Relaxed structures: Ia-3 Y2O3(110) on Fm-3m Na2Te(110)

1 cell of Y2O3(110) on 2 of Na2Te(110), with [1-11] along [1-1-2]; the film is strained by −3.5% and −3.5% in the plane and +3.3% along its normal. The learned potential PET-MAD placed the film on the substrate, for up to three pairs of terminations. DFT then relaxed up to 6 Å on each side of the interface, with the rest of the substrate held and the rest of the film rigid, and the same atoms of each slab alone.

The interface (32 Na, 60 O, 16 Te and 40 Y atoms), relaxed in r2SCAN+rVV10:
148
Lattice="5.1078 7.2235 0 -5.1078 7.2235 0 0 0 51.2" pbc="T T F"
Te -2.543 3.611 6.646
Te -2.543 10.834 6.646
Na 0.009 1.986 6.708
Na 0.009 5.235 6.713
Na 0.009 9.209 6.708
Na 0.009 12.459 6.713
Te -0.001 0.002 9.086
Te -0.001 7.226 9.086
Na -2.555 5.4 9.151
Na 2.553 5.401 9.151
Na -2.553 9.046 9.154
Na 2.555 9.046 9.154
Na 0 1.806 11.694
Te -2.554 3.612 11.694
Te 2.554 3.612 11.694
Na 0 5.418 11.694
Na 0 9.029 11.694
Na 0 12.641 11.694
Te 0 0 14.248
Na -2.554 5.418 14.248
Na 2.554 5.418 14.248
Te 0 7.223 14.248
Na -2.554 9.029 14.248
Na 2.554 9.029 14.248
Na 0 1.806 16.802
Te -2.554 3.612 16.802
Te 2.554 3.612 16.802
Na 0 5.418 16.802
Na 0 9.029 16.802
Na 0 12.641 16.802
Te 0 0 19.356
Na -2.554 5.418 19.356
Na 2.554 5.418 19.356
Te 0 7.223 19.356
Na -2.554 9.029 19.356
Na 2.554 9.029 19.356
Na -0.043 12.459 21.715
Na 0.046 1.855 21.804
Na 0.088 5.393 21.848
Na -0.028 9.124 21.794
Te -2.497 3.633 22.017
Te 2.535 3.584 22.096
Te -0.007 14.262 23.998
Te 0.079 7.344 24.113
Na -2.461 5.685 24.474
Na 2.577 8.912 24.455
Na -2.747 8.991 24.93
Na 2.253 5.51 25.142
O -1.972 5.565 26.773
Y 4.677 7.612 26.836
O -1.348 9.047 26.813
O 0.875 2.177 26.856
Y -0.662 3.747 26.976
O 3.132 9.107 26.962
O 0.871 5.227 27.121
O 3.681 5.676 27.053
Y -0.33 7.102 27.139
Y -0.533 10.966 27.083
Y -2.878 8.969 28.518
O 0.978 11.003 28.546
O -4.371 7.185 28.649
Y 2.231 5.539 28.795
Y -2.815 5.556 28.837
O 1.232 7.505 28.755
O -1.759 10.821 28.914
O -1.295 3.863 29.075
O -1.51 7.299 29.125
Y 2.315 9.335 29.101
Y -0.273 11.185 30.541
O 1.366 2.047 30.63
O 0.863 5.336 30.624
O 3.603 5.857 30.666
Y -5.011 7.352 30.791
Y 0.01 7.351 30.758
O -3.753 5.435 30.929
O 3.604 8.848 30.881
O 0.875 9.369 30.926
Y -0.268 3.528 31.05
Y 2.329 5.348 32.437
O -1.515 7.394 32.385
O -1.304 10.815 32.473
O -1.8 3.891 32.643
Y -2.829 9.161 32.71
Y 2.277 9.16 32.708
O 1.249 7.204 32.772
O -4.355 7.504 32.945
O 0.962 3.701 33.032
Y -2.879 5.748 32.979
Y -0.273 7.557 34.366
O 3.21 5.65 34.5
O 3.685 8.946 34.483
O 0.952 9.464 34.524
Y -0.569 3.741 34.641
Y -0.646 10.962 34.643
O -1.428 5.761 34.798
O -1.901 9.052 34.786
O 0.952 12.459 34.758
Y 4.837 7.147 34.915
O 0.961 3.783 36.252
O 0.75 7.205 36.338
Y 2.232 8.959 36.301
O -3.863 7.506 36.509
O -1.8 3.593 36.64
Y -2.83 5.55 36.575
Y 2.279 5.549 36.574
Y -2.784 9.362 36.847
O -1.303 11.116 36.81
O 3.594 7.314 36.896
Y -0.281 3.95 38.233
O -1.504 5.861 38.391
O 1.352 9.266 38.365
O 0.875 12.559 38.351
Y 0.016 0.133 38.507
Y 0.097 7.358 38.506
O 1.344 5.446 38.649
O -1.502 8.855 38.623
O 0.871 2.152 38.666
Y -0.277 10.761 38.782
O 3.581 7.384 40.1
O -1.297 3.598 40.208
Y -2.772 5.348 40.178
Y -2.812 9.155 40.433
Y 2.27 9.166 40.427
O -1.802 11.113 40.379
O -3.853 7.203 40.49
Y 2.221 5.757 40.681
O 0.738 7.511 40.699
O 0.951 10.931 40.776
Y -0.237 0.334 42.096
O 0.956 2.246 42.211
O -1.875 5.662 42.241
O -1.431 8.934 42.248
Y -0.614 3.756 42.391
Y -0.568 10.939 42.445
O 0.98 5.28 42.525
O 3.686 5.752 42.505
O 3.208 9.059 42.483
Y -0.229 7.19 42.811
O 1.014 10.947 43.934
O -4.345 7.172 43.997
Y -2.858 8.899 43.989
Y 2.352 5.551 44.143
Y -2.813 5.577 44.217
O 1.425 7.491 44.362
Y 2.362 9.439 44.418
O -2.024 10.826 44.382
O -1.307 3.842 44.503
O -1.564 7.291 44.556

The strained slab of Ia-3 Y2O3(110) alone (60 O and 40 Y atoms), relaxed in r2SCAN+rVV10:
100
Lattice="5.1078 7.2235 0 -5.1078 7.2235 0 0 0 32" pbc="T T F"
Y 4.726 7.622 7.14
O -1.221 8.964 7.104
O 0.861 2.162 7.157
O -1.963 5.57 7.164
O 3.794 5.688 7.305
Y -0.683 3.742 7.352
Y -0.555 10.929 7.404
O 0.834 5.217 7.537
O 3.208 9.02 7.468
Y -0.358 7.059 7.598
Y -2.882 8.965 8.8
O 0.96 10.982 8.876
O -4.405 7.206 8.961
Y 2.28 5.572 9.087
O 1.219 7.5 9.139
Y -2.852 5.537 9.181
O -1.776 10.817 9.204
O -1.327 3.879 9.453
O -1.532 7.29 9.484
Y 2.314 9.33 9.488
O 1.381 2.039 10.944
O 0.895 5.325 10.946
Y -0.291 11.173 10.872
O 3.613 5.852 10.995
Y 0.018 7.331 11.117
Y -5.006 7.355 11.132
O 3.614 8.844 11.247
O -3.773 5.426 11.271
O 0.859 9.364 11.289
Y -0.252 3.53 11.388
O -1.511 7.391 12.725
Y 2.332 5.345 12.777
O -1.3 10.812 12.813
O -1.797 3.888 12.983
Y 2.281 9.157 13.048
O 1.253 7.201 13.113
Y -2.826 9.158 13.05
Y -2.876 5.745 13.319
O -4.351 7.501 13.285
O 0.966 3.698 13.372
Y -0.27 7.554 14.706
O 3.213 5.647 14.84
O 3.688 8.943 14.824
O 0.955 9.461 14.864
Y -0.565 3.738 14.982
Y -0.642 10.959 14.983
O -1.425 5.758 15.139
O -1.898 9.049 15.126
O 0.956 12.456 15.098
Y 4.84 7.144 15.255
O 0.964 3.78 16.592
Y 2.236 8.956 16.642
O 0.754 7.202 16.679
O -3.859 7.503 16.849
Y -2.827 5.547 16.915
Y 2.283 5.546 16.915
O -1.796 3.59 16.981
O 3.598 7.31 17.237
Y -2.78 9.359 17.187
O -1.3 11.113 17.151
Y -0.277 3.947 18.574
O -1.5 5.858 18.732
O 1.355 9.263 18.705
O 0.878 12.556 18.691
Y 0.02 0.13 18.847
Y 0.1 7.355 18.846
O 0.874 2.149 19.006
O 1.348 5.443 18.989
O -1.499 8.852 18.964
Y -0.273 10.758 19.122
O 3.584 7.381 20.44
O -1.293 3.595 20.548
Y -2.769 5.345 20.518
O -1.798 11.111 20.719
O -3.85 7.2 20.83
Y -2.809 9.152 20.774
Y 2.274 9.163 20.768
Y 2.225 5.754 21.021
O 0.742 7.508 21.039
O 0.954 10.928 21.116
Y -0.233 0.331 22.436
O 0.96 2.243 22.552
O -1.871 5.659 22.581
O -1.427 8.931 22.588
Y -0.611 3.753 22.731
O 3.689 5.749 22.846
O 3.211 9.056 22.823
Y -0.564 10.936 22.786
O 0.983 5.277 22.865
Y -0.226 7.187 23.151
O -4.341 7.169 24.338
Y -2.854 8.896 24.329
O 1.017 10.944 24.275
Y 2.355 5.548 24.483
Y -2.809 5.574 24.557
O 1.429 7.488 24.703
O -2.02 10.823 24.722
O -1.303 3.839 24.843
Y 2.365 9.436 24.758
O -1.56 7.288 24.897

The interface (32 Na, 60 O, 16 Te and 40 Y atoms), relaxed in r2SCAN+rVV10:
148
Lattice="5.1078 7.2235 0 -5.1078 7.2235 0 0 0 51.2" pbc="T T F"
Na 0.009 1.986 6.735
Te -2.543 3.611 6.673
Na 0.009 5.235 6.74
Na 0.009 9.209 6.735
Te -2.543 10.834 6.673
Na 0.009 12.459 6.74
Te -0.001 0.002 9.113
Te -0.001 7.226 9.113
Na -2.555 5.4 9.177
Na 2.553 5.401 9.177
Na -2.553 9.046 9.18
Na 2.555 9.046 9.18
Na 0 1.806 11.721
Te -2.554 3.612 11.721
Te 2.554 3.612 11.721
Na 0 5.418 11.721
Na 0 9.029 11.721
Na 0 12.641 11.721
Te 0 0 14.275
Na -2.554 5.418 14.275
Na 2.554 5.418 14.275
Te 0 7.223 14.275
Na -2.554 9.029 14.275
Na 2.554 9.029 14.275
Na 0 1.806 16.829
Te -2.554 3.612 16.829
Te 2.554 3.612 16.829
Na 0 5.418 16.829
Na 0 9.029 16.829
Na 0 12.641 16.829
Te 0 0 19.383
Na -2.554 5.418 19.383
Na 2.554 5.418 19.383
Te 0 7.223 19.383
Na -2.554 9.029 19.383
Na 2.554 9.029 19.383
Na -0.047 9.203 21.726
Na -0.003 12.482 21.757
Na 0.056 1.813 21.883
Na 0.028 5.428 21.896
Te -2.502 3.554 22.096
Te 2.5 3.639 22.07
Te -0.26 7.511 24.058
Te 0.029 14.207 24.097
Na 2.518 8.579 24.534
Na -2.318 5.407 24.638
Na 2.76 5.19 24.934
Na -2.849 8.879 24.984
O 1.388 5.089 26.711
O 1.76 8.63 26.773
Y 0.205 10.191 26.826
O 1.016 1.624 26.963
Y 0.084 6.837 26.976
O -0.829 12.101 26.979
O -1.461 5.194 27.149
Y 0.154 14.09 27.114
Y 0.074 3.499 27.346
O -1.112 8.708 27.434
Y 2.687 5.245 28.547
O -3.576 6.664 28.771
O 3.913 7.146 28.785
O 1.042 10.584 28.788
Y -2.736 8.701 28.887
Y 2.315 8.659 28.906
O 1.053 6.761 29.031
O -1.219 2.956 29.079
O 1.492 3.495 29.077
Y -2.424 4.856 29.17
O -1.214 8.712 30.539
O -1.424 12.13 30.603
Y 0.062 13.88 30.6
O -0.923 5.218 30.78
Y 0.111 3.262 30.87
O -3.974 8.526 30.911
Y 0.105 10.473 30.856
Y 0.164 7.07 31.105
O 1.638 8.822 31.09
O 1.425 12.245 31.168
Y -2.449 8.878 32.509
O -1.293 3.04 32.626
O 4.291 6.97 32.64
O 1.436 3.565 32.667
Y -2.152 5.061 32.782
Y 3.036 5.062 32.782
O 1.437 6.559 32.899
O -1.297 7.08 32.941
O -0.824 10.374 32.924
Y 2.663 8.465 33.058
Y 0.16 3.053 34.444
O 1.424 12.322 34.392
O -3.472 8.519 34.481
Y 0.109 6.865 34.715
O 1.139 8.819 34.65
Y 0.11 14.088 34.717
O -0.919 4.909 34.78
O 3.902 8.629 35.039
Y 0.06 10.676 34.986
O -1.416 12.432 34.952
Y -2.442 5.262 36.374
O 1.041 3.354 36.508
O 1.517 6.65 36.491
O -1.216 7.168 36.532
Y 2.371 8.669 36.649
Y -2.814 8.666 36.651
O -4.069 6.756 36.793
O -1.216 10.163 36.765
O 1.512 10.689 36.806
Y 2.668 4.852 36.923
O -1.418 4.91 38.346
Y 0.064 6.664 38.309
O 3.9 8.711 38.259
O -0.923 12.433 38.517
Y 0.111 3.253 38.582
O 1.139 8.521 38.648
Y 0.109 10.478 38.582
O -3.472 8.82 38.818
O 1.426 5.018 38.904
Y -4.952 7.067 38.854
Y 2.681 8.879 40.245
O -1.312 10.271 40.339
O -0.835 6.983 40.356
O 1.442 10.792 40.379
Y -2.069 5.059 40.498
Y 2.949 5.076 40.518
O -3.67 6.56 40.635
O -0.793 3.15 40.688
O 3.827 7.08 40.681
Y -2.461 8.463 40.76
Y 0.147 10.308 42.146
O 1.401 5.114 42.151
O 1.616 8.536 42.183
O -3.948 8.817 42.423
Y 0.088 6.874 42.454
O -0.954 12.135 42.497
Y 0.104 14.066 42.545
O -1.475 5.206 42.676
Y 0.049 3.44 42.839
O -1.206 8.655 42.751
Y 2.574 5.349 44.044
O 3.771 7.192 44.097
Y -2.72 8.701 44.229
O 1.025 10.61 44.163
O -3.498 6.723 44.328
Y 2.255 8.671 44.286
O -1.311 3.031 44.486
O 1.713 3.439 44.532
Y -2.563 4.785 44.503
O 0.97 6.842 44.466

The strained slab of Ia-3 Y2O3(110) alone (60 O and 40 Y atoms), relaxed in r2SCAN+rVV10:
100
Lattice="5.1078 7.2235 0 -5.1078 7.2235 0 0 0 32" pbc="T T F"
O 1.365 5.128 7.097
O 1.615 8.556 7.164
O 0.891 1.585 7.278
Y 0.187 10.193 7.252
O -0.742 12.137 7.3
Y 0.113 6.836 7.452
Y 0.185 14.076 7.515
Y 0.076 3.515 7.676
O -1.415 5.237 7.66
O -1.161 8.69 7.739
Y 2.704 5.224 8.843
O 3.917 7.127 9.129
O -3.593 6.655 9.154
Y -2.748 8.694 9.226
O 1.035 10.563 9.178
Y 2.323 8.65 9.272
O -1.218 2.942 9.448
O 1.504 3.479 9.408
O 1.064 6.745 9.424
Y -2.415 4.843 9.568
O -1.222 8.703 10.884
O -1.431 12.12 10.959
Y 0.049 13.873 10.975
Y 0.123 3.258 11.227
O -0.918 5.21 11.165
Y 0.096 10.466 11.235
O -3.977 8.52 11.274
Y 0.161 7.065 11.484
O 1.64 8.811 11.451
O 1.411 12.244 11.553
Y -2.452 8.871 12.877
O -1.297 3.032 12.994
O 1.432 3.558 13.035
O 4.288 6.962 13.008
Y 3.033 5.055 13.15
Y -2.155 5.053 13.151
O 1.434 6.552 13.267
O -1.301 7.072 13.309
O -0.827 10.367 13.292
Y 2.659 8.458 13.426
Y 0.157 3.045 14.812
O -3.475 8.511 14.849
O 1.421 12.314 14.76
O 1.136 8.811 15.018
O -0.922 4.901 15.148
Y 0.106 6.857 15.083
Y 0.107 14.081 15.085
O -1.419 12.424 15.32
O 3.899 8.622 15.407
Y 0.057 10.669 15.354
Y -2.445 5.254 16.742
O 1.038 3.347 16.876
O 1.513 6.642 16.859
O -1.22 7.161 16.9
Y -2.817 8.659 17.019
Y 2.368 8.662 17.017
O -1.219 10.156 17.134
O -4.073 6.749 17.161
O 1.508 10.682 17.174
Y 2.665 4.844 17.291
O 3.897 8.703 18.628
O -1.421 4.902 18.714
Y 0.06 6.656 18.677
O -0.927 12.426 18.885
Y 0.108 3.245 18.95
O 1.136 8.513 19.016
Y 0.106 10.47 18.95
Y -4.955 7.059 19.222
O -3.475 8.813 19.186
O 1.423 5.01 19.272
Y 2.678 8.871 20.613
O -0.838 6.975 20.724
O -1.316 10.264 20.707
O 1.438 10.785 20.747
Y -2.072 5.051 20.866
Y 2.946 5.069 20.886
O -3.673 6.552 21.003
O 3.824 7.073 21.049
O -0.796 3.143 21.056
Y -2.465 8.456 21.128
O 1.398 5.106 22.519
Y 0.144 10.3 22.514
O 1.613 8.528 22.551
Y 0.085 6.866 22.822
O -3.952 8.809 22.791
O -0.958 12.127 22.865
Y 0.1 14.059 22.913
O -1.479 5.199 23.044
O -1.209 8.648 23.119
Y 0.045 3.433 23.207
Y 2.57 5.341 24.412
O 3.767 7.185 24.465
O 1.022 10.602 24.531
Y -2.723 8.693 24.597
O -3.502 6.716 24.696
Y 2.252 8.664 24.654
O 0.967 6.835 24.834
O -1.315 3.023 24.854
O 1.709 3.431 24.9
Y -2.566 4.778 24.871
